Relaxed structures: P63/mcm Ti5Si3(10-10) on Pna21 ZnSiN2(010)

2 cells of Ti5Si3(10-10) on 3 of ZnSiN2(010), with [0001] along [100]; the film is strained by +2.5% and +1.2% in the plane and −0.8% along its normal. The learned potential PET-MAD placed the film on the substrate, for up to three pairs of terminations. DFT then relaxed up to 6 Å on each side of the interface, with the rest of the substrate held and the rest of the film rigid, and the same atoms of each slab alone.

The interface (72 N, 60 Si, 40 Ti and 36 Zn atoms), relaxed in r2SCAN+rVV10:
208
Lattice="0 5.2289 0 -15.0559 0 0 0 0 43.2" pbc="T T F"
N -14.305 2.886 6.554
N -9.287 2.886 6.554
N -4.268 2.886 6.554
Zn -10.141 4.562 6.867
Zn -5.123 4.562 6.867
Zn -0.104 4.562 6.867
N -12.053 4.673 6.939
N -7.034 4.673 6.939
N -2.015 4.673 6.939
Si -12.77 3.154 7.039
Si -7.751 3.154 7.039
Si -2.733 3.154 7.039
N -12.053 2.047 8.126
N -7.035 2.047 8.126
N -2.016 2.047 8.126
Zn -10.044 2.131 8.233
Zn -5.026 2.131 8.233
Zn -0.007 2.131 8.233
Si -12.558 0.385 8.296
Si -7.54 0.385 8.296
Si -2.521 0.385 8.296
N -14.292 0.284 8.471
N -9.273 0.284 8.471
N -4.255 0.284 8.471
N -11.782 4.958 9.719
N -6.764 4.958 9.719
N -1.745 4.958 9.719
Zn -12.55 3.071 9.907
Zn -7.531 3.071 9.907
Zn -2.512 3.071 9.907
Si -10.041 4.846 9.881
Si -5.022 4.846 9.881
Si -0.004 4.846 9.881
N -14.583 3.169 10.028
N -9.564 3.169 10.028
N -4.546 3.169 10.028
N -14.578 0.561 11.271
N -9.56 0.561 11.271
N -4.541 0.561 11.271
Zn -12.547 0.439 11.446
Zn -7.528 0.439 11.446
Zn -2.51 0.439 11.446
Si -10.038 2.233 11.427
Si -5.019 2.233 11.427
Si 0 2.233 11.427
N -11.776 2.323 11.594
N -6.757 2.323 11.594
N -1.739 2.323 11.594
N -14.285 2.906 12.828
N -9.267 2.906 12.828
N -4.248 2.906 12.828
Si -12.55 2.994 12.992
Si -7.531 2.994 12.992
Si -2.513 2.994 12.992
Zn -10.037 4.792 12.988
Zn -5.018 4.792 12.988
Zn 0 4.792 12.988
N -12.071 4.665 13.16
N -7.052 4.665 13.16
N -2.033 4.665 13.16
N -12.071 2.051 14.385
N -7.052 2.051 14.385
N -2.033 2.051 14.385
Si -12.55 0.38 14.552
Si -7.531 0.38 14.552
Si -2.513 0.38 14.552
Zn -10.037 2.178 14.556
Zn -5.018 2.178 14.556
Zn 0 2.178 14.556
N -14.285 0.291 14.716
N -9.267 0.291 14.716
N -4.248 0.291 14.716
N -11.776 4.938 15.95
N -6.757 4.938 15.95
N -1.739 4.938 15.95
Zn -12.546 3.051 16.11
Zn -7.528 3.051 16.11
Zn -2.509 3.051 16.11
Si -10.041 4.849 16.114
Si -5.022 4.849 16.114
Si -0.003 4.849 16.114
N -14.58 3.178 16.282
N -9.561 3.178 16.282
N -4.543 3.178 16.282
N -14.58 0.563 17.507
N -9.561 0.563 17.507
N -4.543 0.563 17.507
Zn -12.546 0.436 17.678
Zn -7.528 0.436 17.678
Zn -2.509 0.436 17.678
Si -10.041 2.235 17.674
Si -5.022 2.235 17.674
Si -0.003 2.235 17.674
N -11.776 2.323 17.838
N -6.757 2.323 17.838
N -1.739 2.323 17.838
N -14.288 2.901 19.07
N -9.268 2.932 19.063
N -4.245 2.896 19.074
Si -12.552 3.005 19.233
Si -7.532 3.02 19.23
Zn -10.04 4.814 19.235
Zn -5.017 4.785 19.232
Zn -0.006 4.779 19.216
Si -2.512 2.963 19.252
N -2.034 4.636 19.404
N -12.074 4.678 19.392
N -7.049 4.692 19.406
N -12.083 2.072 20.637
N -7.049 2.096 20.628
N -2.031 1.995 20.653
Si -2.521 0.322 20.802
Si -12.563 0.392 20.784
Si -7.535 0.429 20.792
Zn 0.001 2.132 20.772
Zn -10.046 2.232 20.787
Zn -5.026 2.152 20.772
N -14.3 0.253 20.945
N -9.274 0.363 20.935
N -4.248 0.27 20.971
N -1.753 4.804 22.186
N -11.792 4.974 22.178
N -6.748 5.011 22.197
Zn -7.521 3.132 22.348
Si -0.004 4.782 22.343
Zn -12.529 3.077 22.382
Si -5.022 4.82 22.364
Si -10.057 4.964 22.357
Zn -2.5 2.879 22.45
N -14.595 3.11 22.487
N -4.527 3.131 22.474
N -9.537 3.312 22.475
N -14.599 0.484 23.72
N -9.562 0.699 23.704
N -4.567 0.481 23.823
Si -9.988 2.381 23.839
Zn -12.585 0.52 23.927
Si -15.034 2.178 23.9
Si -5.083 2.211 23.881
Zn -2.518 5.228 23.942
Zn -7.496 0.453 23.973
N -11.736 2.435 24.148
N -6.768 2.552 24.088
N -1.697 2.024 24.364
Ti -12.662 3.618 25.574
Ti -5.316 4.159 25.585
Ti -3.305 1.645 25.664
Ti -0.411 0.137 25.774
Ti -10.819 1.163 25.752
Ti -7.908 2.664 25.767
Ti -0.577 2.725 26.195
Si -2.758 4.268 26.432
Ti -8.029 0.025 26.486
Si -10.227 3.856 26.527
Si -13.295 1.162 26.62
Si -5.758 1.515 26.665
Si -14.044 4.115 27.792
Si -1.921 1.257 27.853
Si -9.464 1.524 27.918
Si -6.487 3.808 27.89
Ti -4.282 0.119 28.226
Ti -11.798 2.639 28.206
Ti -4.117 2.749 28.227
Ti -11.685 0.025 28.288
Ti -1.384 3.967 28.762
Ti -7.089 1.34 28.919
Ti -14.604 1.391 28.854
Ti -8.886 4.021 28.859
Si -12.572 1.393 30.387
Ti -9.906 1.381 30.406
Si -5.016 1.403 30.39
Ti -2.346 1.388 30.368
Ti -13.611 4.011 30.355
Si -10.923 3.959 30.395
Ti -6.03 3.997 30.397
Si -3.367 4.022 30.38
Ti -14.566 1.391 31.989
Ti -7.038 1.391 31.989
Ti -8.894 3.997 31.989
Ti -1.367 3.997 31.989
Ti -11.73 0.079 32.517
Ti -4.202 0.079 32.517
Ti -11.731 2.695 32.518
Ti -4.203 2.695 32.518
Si -9.453 1.386 32.885
Si -1.925 1.386 32.885
Si -14.009 4.005 32.887
Si -6.481 4.005 32.887
Si -13.205 1.384 34.271
Si -5.677 1.384 34.271
Si -10.258 4 34.27
Si -2.73 4 34.27
Ti -7.969 0.078 34.626
Ti -0.441 0.078 34.626
Ti -7.967 2.693 34.623
Ti -0.439 2.693 34.623
Ti -10.787 1.385 35.163
Ti -3.259 1.385 35.163
Ti -12.672 3.998 35.164
Ti -5.144 3.998 35.164
Ti -13.809 1.392 36.683
Si -8.851 1.389 36.744
Ti -6.281 1.392 36.683
Si -1.323 1.389 36.744
Si -14.612 4.003 36.742
Ti -9.655 4.002 36.684
Si -7.084 4.003 36.742
Ti -2.127 4.002 36.684

The strained slab of P63/mcm Ti5Si3(10-10) alone (24 Si and 40 Ti atoms), relaxed in r2SCAN+rVV10:
64
Lattice="0 5.2289 0 -15.0559 0 0 0 0 24" pbc="T T F"
Ti -10.7 1.37 6.563
Ti -3.172 1.37 6.563
Ti -12.816 3.985 6.564
Ti -5.288 3.985 6.564
Si -13.241 1.37 6.881
Si -5.713 1.37 6.881
Si -10.275 3.985 6.883
Si -2.747 3.985 6.883
Ti -7.994 0.063 6.992
Ti -0.466 0.063 6.992
Ti -7.994 2.677 6.992
Ti -0.466 2.677 6.992
Si -9.424 1.37 8.729
Si -1.896 1.369 8.729
Si -14.092 3.984 8.729
Si -6.564 3.984 8.729
Ti -11.758 0.063 8.895
Ti -4.23 0.063 8.895
Ti -11.758 2.677 8.894
Ti -4.23 2.677 8.894
Ti -14.519 1.37 9.458
Ti -6.991 1.37 9.458
Ti -8.996 3.984 9.458
Ti -1.468 3.984 9.458
Si -12.579 1.371 11.097
Ti -9.942 1.369 11.146
Si -5.051 1.371 11.098
Ti -2.414 1.369 11.146
Ti -13.574 3.985 11.147
Si -10.937 3.983 11.097
Ti -6.046 3.985 11.147
Si -3.41 3.983 11.097
Ti -14.594 1.374 12.716
Ti -7.066 1.374 12.716
Ti -8.922 3.98 12.716
Ti -1.394 3.98 12.716
Ti -11.758 0.062 13.244
Ti -4.23 0.062 13.244
Ti -11.759 2.678 13.245
Ti -4.231 2.678 13.245
Si -9.481 1.369 13.612
Si -1.953 1.369 13.612
Si -14.037 3.988 13.614
Si -6.509 3.988 13.614
Si -13.233 1.367 14.998
Si -5.705 1.367 14.998
Si -10.286 3.983 14.997
Si -2.758 3.983 14.997
Ti -7.997 0.061 15.353
Ti -0.469 0.061 15.353
Ti -7.995 2.676 15.351
Ti -0.468 2.676 15.351
Ti -10.816 1.368 15.89
Ti -3.288 1.368 15.89
Ti -12.7 3.982 15.892
Ti -5.172 3.982 15.892
Ti -13.836 1.375 17.41
Ti -6.309 1.375 17.41
Ti -9.683 3.985 17.411
Ti -2.155 3.985 17.411
Si -8.878 1.372 17.471
Si -1.351 1.372 17.471
Si -14.64 3.986 17.469
Si -7.112 3.986 17.469

The interface (72 N, 60 Si, 40 Ti and 36 Zn atoms), relaxed in r2SCAN+rVV10:
208
Lattice="0 5.2289 0 -15.0559 0 0 0 0 43.2" pbc="T T F"
N -12.035 2.119 6.542
N -7.016 2.119 6.542
N -1.998 2.119 6.542
Zn -10.158 2.077 6.835
Zn -5.139 2.077 6.835
Zn -0.121 2.077 6.835
N -14.257 0.33 6.941
N -9.238 0.33 6.941
N -4.219 0.33 6.941
Si -12.631 0.675 7.049
Si -7.613 0.675 7.049
Si -2.594 0.675 7.049
N -11.761 4.924 8.133
N -6.742 4.924 8.133
N -1.723 4.924 8.133
Zn -12.557 3.094 8.225
Zn -7.538 3.094 8.225
Zn -2.519 3.094 8.225
Si -15.038 4.845 8.297
Si -10.019 4.845 8.297
Si -5.001 4.845 8.297
N -14.577 3.181 8.472
N -9.558 3.181 8.472
N -4.539 3.181 8.472
N -14.584 0.561 9.713
N -9.565 0.561 9.713
N -4.547 0.561 9.713
Zn -12.547 0.447 9.913
Zn -7.528 0.447 9.913
Zn -2.51 0.447 9.913
Si -10.045 2.239 9.87
Si -5.027 2.239 9.87
Si -0.008 2.239 9.87
N -11.784 2.33 10.017
N -6.765 2.33 10.017
N -1.747 2.33 10.017
N -14.29 2.91 11.268
N -9.271 2.91 11.268
N -4.253 2.91 11.268
Si -12.551 2.994 11.422
Si -7.533 2.994 11.422
Si -2.514 2.994 11.422
Zn -10.038 4.793 11.429
Zn -5.019 4.793 11.429
Zn 0 4.793 11.429
N -12.071 4.665 11.593
N -7.052 4.665 11.593
N -2.033 4.665 11.593
N -12.071 2.051 12.818
N -7.052 2.051 12.818
N -2.033 2.051 12.818
Si -12.55 0.38 12.986
Si -7.531 0.38 12.986
Si -2.513 0.38 12.986
Zn -10.037 2.178 12.99
Zn -5.018 2.178 12.99
Zn 0 2.178 12.99
N -14.285 0.291 13.15
N -9.267 0.291 13.15
N -4.248 0.291 13.15
N -11.776 4.938 14.384
N -6.757 4.938 14.384
N -1.739 4.938 14.384
Zn -12.546 3.051 14.544
Zn -7.528 3.051 14.544
Zn -2.509 3.051 14.544
Si -10.041 4.849 14.548
Si -5.022 4.849 14.548
Si -0.003 4.849 14.548
N -14.58 3.178 14.715
N -9.561 3.178 14.715
N -4.543 3.178 14.715
N -14.58 0.563 15.941
N -9.561 0.563 15.941
N -4.543 0.563 15.941
Zn -12.546 0.436 16.112
Zn -7.528 0.436 16.112
Zn -2.509 0.436 16.112
Si -10.041 2.235 16.108
Si -5.022 2.235 16.108
Si -0.003 2.235 16.108
N -11.776 2.323 16.272
N -6.757 2.323 16.272
N -1.739 2.323 16.272
N -14.285 2.906 17.506
N -9.267 2.906 17.506
N -4.248 2.906 17.506
Si -12.55 2.994 17.67
Si -7.531 2.994 17.67
Si -2.513 2.994 17.67
Zn -10.037 4.792 17.666
Zn -5.018 4.792 17.666
Zn 0 4.792 17.666
N -12.071 4.665 17.837
N -7.052 4.665 17.837
N -2.033 4.665 17.837
N -7.043 2.05 19.051
N -2.016 2.039 19.051
N -12.077 2.066 19.076
Si -12.546 0.388 19.237
Si -7.532 0.385 19.225
Si -2.504 0.372 19.233
Zn -15.039 2.173 19.247
Zn -10.047 2.208 19.245
Zn -5.011 2.166 19.227
N -14.282 0.28 19.38
N -9.27 0.322 19.396
N -4.242 0.283 19.371
N -6.751 4.928 20.611
N -1.728 4.911 20.625
Zn -7.555 3.067 20.729
N -11.783 4.979 20.656
Zn -2.486 3.027 20.756
Zn -12.523 3.077 20.835
Si -15.05 4.829 20.775
Si -5.01 4.825 20.764
Si -10.049 4.905 20.806
N -4.504 3.163 20.94
N -14.556 3.169 20.999
N -9.58 3.229 20.964
N -4.504 0.532 22.131
N -14.545 0.551 22.142
N -9.566 0.655 22.195
Zn -7.542 0.446 22.33
Si -4.973 2.194 22.319
Zn -2.502 0.348 22.413
Zn -12.515 0.491 22.427
Si -15.048 2.203 22.379
N -1.73 2.229 22.447
Si -10.05 2.335 22.406
N -6.705 2.29 22.379
N -11.786 2.4 22.611
Si -7.409 3.027 23.735
N -9.177 3.079 23.693
N -4.243 2.821 23.764
Si -2.516 2.925 23.811
Zn -0.088 4.944 23.824
N -14.357 2.756 23.895
Zn -4.952 4.857 23.893
Zn -9.953 4.951 23.919
N -7.027 4.71 24.016
Si -12.586 3.048 24.065
N -2.112 4.551 24.133
N -12.126 4.784 24.166
Ti -6.733 0.747 25.547
Ti -13.918 1.152 25.595
Ti -0.869 3.504 25.673
Ti -3.869 2.036 25.847
Ti -8.554 3.346 25.786
Ti -3.551 4.696 26.026
Ti -11.482 4.759 26.018
Ti -11.383 2.153 26.302
Si -9.143 0.739 26.481
Si -1.423 0.996 26.491
Si -6.003 3.334 26.581
Si -13.574 3.572 26.77
Si -5.252 0.801 27.786
Si -2.338 3.281 27.824
Si -12.837 0.755 27.949
Si -9.898 3.504 27.947
Ti -7.596 2.09 28.24
Ti -7.554 4.715 28.196
Ti -0.01 2.156 28.302
Ti -0.145 4.776 28.288
Ti -10.428 0.844 28.835
Ti -2.87 0.757 28.767
Ti -4.706 3.386 28.843
Ti -12.233 3.418 28.969
Ti -5.709 0.808 30.345
Ti -13.297 0.84 30.426
Si -8.396 0.806 30.389
Si -0.916 0.831 30.41
Ti -9.409 3.436 30.416
Si -6.746 3.43 30.379
Ti -1.932 3.43 30.374
Si -14.308 3.472 30.425
Ti -10.432 0.831 32.001
Ti -2.904 0.831 32.001
Ti -12.289 3.437 32.001
Ti -4.761 3.437 32.001
Ti -7.597 2.135 32.53
Ti -0.069 2.135 32.53
Ti -7.596 4.748 32.529
Ti -0.068 4.748 32.529
Si -12.847 0.826 32.897
Si -5.319 0.826 32.897
Si -9.875 3.445 32.899
Si -2.347 3.445 32.899
Si -9.071 0.824 34.283
Si -1.543 0.824 34.283
Si -13.653 3.44 34.282
Si -6.125 3.44 34.282
Ti -11.362 2.133 34.636
Ti -3.834 2.133 34.636
Ti -11.364 4.747 34.638
Ti -3.836 4.747 34.638
Ti -14.182 0.824 35.175
Ti -6.654 0.824 35.175
Ti -8.539 3.438 35.176
Ti -1.011 3.438 35.176
Ti -9.675 0.832 36.695
Ti -2.147 0.832 36.695
Ti -13.049 3.442 36.696
Ti -5.521 3.442 36.696
Si -12.245 0.828 36.756
Si -4.717 0.828 36.756
Si -10.479 3.443 36.754
Si -2.951 3.443 36.754

The interface (72 N, 60 Si, 40 Ti and 36 Zn atoms), relaxed in r2SCAN+rVV10:
208
Lattice="0 5.2289 0 -15.0559 0 0 0 0 44.8" pbc="T T F"
N -12.035 2.119 7.254
N -7.016 2.119 7.254
N -1.998 2.119 7.254
Zn -10.158 2.077 7.547
Zn -5.139 2.077 7.547
Zn -0.121 2.077 7.547
N -14.257 0.33 7.654
N -9.238 0.33 7.654
N -4.219 0.33 7.654
Si -12.631 0.675 7.761
Si -7.613 0.675 7.761
Si -2.594 0.675 7.761
N -11.761 4.924 8.845
N -6.742 4.924 8.845
N -1.723 4.924 8.845
Zn -12.557 3.094 8.937
Zn -7.538 3.094 8.937
Zn -2.519 3.094 8.937
Si -15.038 4.845 9.009
Si -10.019 4.845 9.009
Si -5.001 4.845 9.009
N -14.577 3.181 9.184
N -9.558 3.181 9.184
N -4.539 3.181 9.184
N -14.584 0.561 10.425
N -9.565 0.561 10.425
N -4.547 0.561 10.425
Zn -12.547 0.447 10.625
Zn -7.528 0.447 10.625
Zn -2.51 0.447 10.625
Si -10.045 2.239 10.582
Si -5.027 2.239 10.582
Si -0.008 2.239 10.582
N -11.784 2.33 10.729
N -6.765 2.33 10.729
N -1.747 2.33 10.729
N -14.29 2.91 11.98
N -9.271 2.91 11.98
N -4.253 2.91 11.98
Si -12.551 2.994 12.134
Si -7.533 2.994 12.134
Si -2.514 2.994 12.134
Zn -10.038 4.793 12.141
Zn -5.019 4.793 12.141
Zn 0 4.793 12.141
N -12.071 4.665 12.305
N -7.052 4.665 12.305
N -2.033 4.665 12.305
N -12.071 2.051 13.53
N -7.052 2.051 13.53
N -2.033 2.051 13.53
Si -12.55 0.38 13.698
Si -7.531 0.38 13.698
Si -2.513 0.38 13.698
Zn -10.037 2.178 13.702
Zn -5.018 2.178 13.702
Zn 0 2.178 13.702
N -14.285 0.291 13.862
N -9.267 0.291 13.862
N -4.248 0.291 13.862
N -11.776 4.938 15.096
N -6.757 4.938 15.096
N -1.739 4.938 15.096
Zn -12.546 3.051 15.256
Zn -7.528 3.051 15.256
Zn -2.509 3.051 15.256
Si -10.041 4.849 15.26
Si -5.022 4.849 15.26
Si -0.003 4.849 15.26
N -14.58 3.178 15.427
N -9.561 3.178 15.427
N -4.543 3.178 15.427
N -14.58 0.563 16.652
N -9.561 0.563 16.652
N -4.543 0.563 16.652
Zn -12.546 0.436 16.824
Zn -7.528 0.436 16.824
Zn -2.509 0.436 16.824
Si -10.041 2.235 16.82
Si -5.022 2.235 16.82
Si -0.003 2.235 16.82
N -11.776 2.323 16.984
N -6.757 2.323 16.984
N -1.739 2.323 16.984
N -14.285 2.906 18.218
N -9.267 2.906 18.218
N -4.248 2.906 18.218
Si -12.55 2.994 18.382
Si -7.531 2.994 18.382
Si -2.513 2.994 18.382
Zn -10.037 4.792 18.378
Zn -5.018 4.792 18.378
Zn 0 4.792 18.378
N -12.071 4.665 18.549
N -7.052 4.665 18.549
N -2.033 4.665 18.549
N -12.067 2.053 19.771
N -7.045 2.052 19.772
N -2.033 2.056 19.78
Si -12.544 0.383 19.942
Si -2.518 0.384 19.938
Zn -10.034 2.173 19.936
Zn -0.004 2.176 19.947
Si -7.526 0.381 19.951
Zn -5.011 2.188 19.95
N -14.281 0.289 20.075
N -9.264 0.292 20.101
N -4.255 0.299 20.103
N -1.735 4.936 21.324
N -11.775 4.949 21.351
N -6.763 4.951 21.366
Zn -12.548 3.066 21.471
Zn -7.516 3.058 21.483
Zn -2.495 3.057 21.533
Si -10.035 4.841 21.495
Si -0.004 4.843 21.46
Si -5.022 4.867 21.516
N -9.547 3.168 21.643
N -14.573 3.179 21.686
N -4.529 3.198 21.669
N -14.541 0.577 22.811
N -9.563 0.545 22.9
N -4.529 0.59 22.893
Si -10.015 2.233 23.046
Zn -12.53 0.468 23.116
Zn -2.51 0.47 23.053
Si 0 2.218 23.081
Si -5.005 2.256 23.054
Zn -7.514 0.438 23.156
N -6.738 2.329 23.207
N -11.751 2.352 23.18
N -1.716 2.31 23.256
N -9.235 2.942 24.399
N -4.193 2.947 24.433
Zn -15.002 4.773 24.4
N -14.245 2.798 24.519
Si -12.512 3.054 24.558
Si -7.507 3.071 24.571
Zn -10.198 4.804 24.576
Si -2.408 3.002 24.723
N -2.03 4.694 24.68
Zn -4.819 4.955 24.75
N -12.29 4.745 24.936
N -6.913 4.717 24.88
Si -1.384 0.094 26.238
Si -4.338 2.264 26.152
Ti -6.609 1.04 26.424
Ti -14.075 1.224 26.388
Si -8.965 0.004 26.507
Si -11.697 2.288 26.53
Ti -9.228 2.534 26.537
Ti -14.112 3.798 26.638
Ti -6.614 3.741 26.765
Ti -11.39 4.971 27.053
Ti -2.029 2.405 27.293
Ti -3.764 5.129 27.329
Si -14.981 2.307 28.676
Si -7.492 2.261 28.683
Ti -4.764 2.533 28.682
Ti -0.962 4.918 28.702
Si -13.342 5.185 28.706
Si -5.826 5.212 28.73
Ti -12.39 2.547 28.821
Ti -8.437 4.923 28.799
Ti -9.487 2.421 30.327
Ti -1.953 2.41 30.309
Ti -11.371 5.067 30.338
Ti -3.813 5.07 30.315
Ti -14.185 3.74 30.806
Ti -6.663 3.736 30.783
Ti -14.187 1.132 30.877
Ti -6.662 1.125 30.896
Si -11.904 2.434 31.234
Si -4.376 2.434 31.234
Si -8.938 5.049 31.232
Si -1.41 5.049 31.232
Si -8.141 2.434 32.608
Si -0.613 2.434 32.608
Si -12.701 5.047 32.608
Si -5.174 5.047 32.608
Ti -10.42 1.127 32.979
Ti -2.892 1.127 32.979
Ti -10.421 3.741 32.982
Ti -2.893 3.741 32.982
Ti -13.264 2.429 33.511
Ti -5.736 2.429 33.511
Ti -7.58 5.044 33.512
Ti -0.052 5.044 33.512
Si -11.274 2.433 35.101
Ti -8.55 2.434 35.079
Si -3.746 2.433 35.101
Ti -1.022 2.434 35.079
Ti -12.293 5.046 35.08
Ti -4.765 5.046 35.08
Si -9.569 5.052 35.102
Si -2.041 5.052 35.102
Ti -13.237 2.447 36.736
Ti -5.709 2.447 36.736
Ti -7.609 5.058 36.738
Ti -0.081 5.058 36.738
Ti -10.416 1.133 37.192
Ti -2.888 1.133 37.192
Ti -10.423 3.746 37.188
Ti -2.895 3.746 37.188
Si -8.167 2.448 37.594
Si -0.639 2.448 37.594
Si -12.674 5.063 37.595
Si -5.146 5.063 37.595

The strained slab of P63/mcm Ti5Si3(10-10) alone (24 Si and 40 Ti atoms), relaxed in r2SCAN+rVV10:
64
Lattice="0 5.2289 0 -15.0559 0 0 0 0 25.6" pbc="T T F"
Si -11.842 2.479 7.115
Si -4.314 2.483 7.115
Si -8.859 5.093 7.114
Si -1.331 5.097 7.114
Ti -14.112 1.17 7.508
Ti -6.584 1.17 7.503
Ti -14.117 3.785 7.504
Ti -6.589 3.785 7.51
Ti -9.403 2.479 7.967
Ti -1.875 2.48 7.967
Ti -11.297 5.094 7.967
Ti -3.769 5.096 7.967
Si -14.97 2.478 9.599
Ti -12.285 2.474 9.63
Si -7.443 2.471 9.599
Ti -4.758 2.478 9.63
Si -13.258 5.089 9.599
Ti -8.415 5.087 9.629
Si -5.73 5.095 9.599
Ti -0.886 5.09 9.629
Ti -9.429 2.475 11.212
Ti -1.901 2.476 11.212
Ti -11.273 5.09 11.213
Ti -3.745 5.091 11.213
Ti -14.114 1.169 11.733
Ti -6.586 1.169 11.736
Ti -14.114 3.783 11.734
Ti -6.587 3.783 11.732
Si -11.834 2.476 12.115
Si -4.306 2.476 12.115
Si -8.867 5.091 12.113
Si -1.339 5.091 12.113
Si -8.071 2.476 13.489
Si -0.543 2.476 13.489
Si -12.631 5.089 13.489
Si -5.103 5.089 13.489
Ti -10.35 1.169 13.86
Ti -2.822 1.169 13.86
Ti -10.35 3.782 13.863
Ti -2.822 3.782 13.863
Ti -13.194 2.471 14.392
Ti -5.666 2.471 14.392
Ti -15.037 5.086 14.393
Ti -7.509 5.086 14.393
Si -11.204 2.475 15.982
Ti -8.479 2.476 15.96
Si -3.676 2.475 15.982
Ti -0.951 2.476 15.96
Ti -12.222 5.088 15.96
Si -9.499 5.094 15.983
Ti -4.694 5.088 15.96
Si -1.971 5.094 15.983
Ti -13.166 2.488 17.617
Ti -5.638 2.488 17.617
Ti -7.539 5.1 17.619
Ti -0.011 5.1 17.619
Ti -10.345 1.175 18.073
Ti -2.817 1.175 18.073
Ti -10.352 3.788 18.069
Ti -2.824 3.788 18.069
Si -8.097 2.49 18.475
Si -0.569 2.49 18.475
Si -12.603 5.105 18.476
Si -5.075 5.105 18.476
